Relaxed structures: Pnma Pt2Ge3(100) on P-3m1 SrMg2N2(0001)

1 cell of Pt2Ge3(100) on 2 of SrMg2N2(0001), with [010] along [11-20]; the film is strained by +4.9% and +0.6% in the plane and −2.4% along its normal. The learned potential PET-MAD placed the film on the substrate, for up to three pairs of terminations. DFT then relaxed up to 6 Å on each side of the interface, with the rest of the substrate held and the rest of the film rigid, and the same atoms of each slab alone.

The interface (12 Ge, 12 Mg, 12 N, 8 Pt and 6 Sr atoms), relaxed in r2SCAN+rVV10:
50
Lattice="3.6027 0 0 0 6.24 0 0 0 48" pbc="T T F"
Mg 1.801 1.041 6.987
Mg 3.602 4.161 6.987
N 0 2.079 7.571
N 1.801 5.199 7.571
Sr 0.009 0.006 9.34
Sr 1.81 3.126 9.34
N 1.803 1.04 11.131
N 0.002 4.16 11.131
Mg 0 2.08 11.681
Mg 1.801 5.2 11.681
Mg 1.801 1.04 13.335
Mg 0 4.16 13.335
N 0 2.08 13.896
N 1.801 5.2 13.896
Sr 0 0 15.675
Sr 1.801 3.12 15.675
N 1.801 1.04 17.453
N 0 4.16 17.453
Mg 0 2.08 18.015
Mg 1.801 5.2 18.015
Mg 1.801 1.029 19.669
Mg 0 4.172 19.68
N 0 2.074 20.221
N 1.801 5.207 20.248
Sr 1.802 3.119 21.956
Sr 0.001 0.009 22.069
N 0.001 4.153 23.587
N 1.802 1.052 23.888
Mg 1.802 5.022 24.389
Mg 0.001 2.258 24.455
Pt 1.802 0.943 26.05
Ge 1.802 4.986 27.163
Ge 0.001 1.726 27.555
Pt 0.001 4.034 28.576
Ge 0.001 0.186 29.555
Ge 1.802 3.119 30.185
Pt 1.802 0.808 31.207
Pt 0.001 4.582 31.433
Ge 0 2.272 32.455
Ge 1.802 5.254 33.078
Pt 1.799 1.403 34.056
Ge 1.803 3.716 35.049
Ge 3.602 0.596 35.581
Pt 0 4.531 36.56
Ge 0 2.156 37.551
Ge 1.806 5.403 38.162
Pt 1.804 1.455 39.247
Pt 0.01 3.913 39.407
Ge 0.005 0.063 40.325
Ge 1.811 3.256 41.038

The strained slab of Pnma Pt2Ge3(100) alone (12 Ge and 8 Pt atoms), relaxed in r2SCAN+rVV10:
20
Lattice="3.6027 0 0 0 6.24 0 0 0 28" pbc="T T F"
Pt 1.801 0.846 6.636
Ge 1.8 4.817 7.344
Ge 0 1.736 7.933
Pt 3.601 4.038 8.867
Ge 0 0.165 9.88
Ge 1.801 3.13 10.502
Pt 1.801 0.819 11.529
Pt 0.001 4.585 11.738
Ge 3.602 2.276 12.759
Ge 1.802 5.258 13.382
Pt 1.799 1.407 14.36
Ge 1.802 3.72 15.353
Ge 3.601 0.6 15.886
Pt 0 4.535 16.864
Ge 0 2.16 17.856
Ge 1.805 5.407 18.467
Pt 1.804 1.459 19.551
Pt 0.009 3.917 19.711
Ge 0.005 0.067 20.629
Ge 1.81 3.26 21.342

The interface (12 Ge, 12 Mg, 12 N, 8 Pt and 6 Sr atoms), relaxed in r2SCAN+rVV10:
50
Lattice="3.6027 0 0 0 6.24 0 0 0 48" pbc="T T F"
Mg 1.801 1.041 7.219
Mg 3.602 4.161 7.219
N 0 2.079 7.803
N 1.801 5.199 7.803
Sr 0.009 0.006 9.573
Sr 1.81 3.126 9.573
N 1.803 1.04 11.364
N 0.002 4.16 11.364
Mg 0 2.08 11.913
Mg 1.801 5.2 11.913
Mg 1.801 1.04 13.567
Mg 0 4.16 13.567
N 0 2.08 14.129
N 1.801 5.2 14.129
Sr 0 0 15.907
Sr 1.801 3.12 15.907
N 1.801 1.04 17.686
N 0 4.16 17.686
Mg 0 2.08 18.247
Mg 1.801 5.2 18.247
Mg 1.801 1.025 19.894
Mg 0 4.179 19.909
N 0 2.068 20.448
N 1.801 5.213 20.491
Sr 1.802 3.129 22.141
Sr 0.001 6.235 22.321
N 0 4.133 23.69
N 1.801 1.058 24.339
Mg 0 2.312 24.726
Mg 1.802 4.879 24.73
Ge 1.801 0.924 26.261
Ge 3.601 4.04 26.894
Pt 3.602 1.664 27.697
Pt 1.8 5.378 27.938
Ge 1.8 3.153 29.1
Ge 3.601 6.097 29.665
Pt 3.602 2.199 30.566
Ge 3.6 4.486 31.565
Ge 1.8 1.362 32.091
Pt 1.799 5.293 33.087
Ge 1.802 2.899 34.066
Ge 0 6.162 34.688
Pt 0 2.229 35.709
Pt 1.801 4.715 35.941
Ge 1.802 0.793 36.931
Ge 0 4.05 37.571
Pt 3.598 1.671 38.58
Ge 0.001 5.613 39.531
Ge 1.798 2.435 40.101
Pt 1.802 4.701 40.794

The strained slab of Pnma Pt2Ge3(100) alone (12 Ge and 8 Pt atoms), relaxed in r2SCAN+rVV10:
20
Lattice="3.6027 0 0 0 6.24 0 0 0 28" pbc="T T F"
Ge 1.799 0.981 6.606
Ge 3.6 4.024 7.445
Pt 3.6 1.614 8.264
Pt 1.799 5.446 8.447
Ge 1.799 3.123 9.566
Ge 3.6 6.133 10.163
Pt 3.6 2.233 11.147
Ge 3.598 4.517 12.114
Ge 1.798 1.393 12.64
Pt 1.797 5.324 13.635
Ge 1.8 2.93 14.615
Ge 3.601 6.192 15.237
Pt 3.601 2.259 16.258
Pt 1.799 4.746 16.489
Ge 1.8 0.823 17.48
Ge 3.601 4.081 18.12
Pt 3.596 1.701 19.129
Ge 3.602 5.644 20.08
Ge 1.797 2.465 20.65
Pt 1.8 4.732 21.343
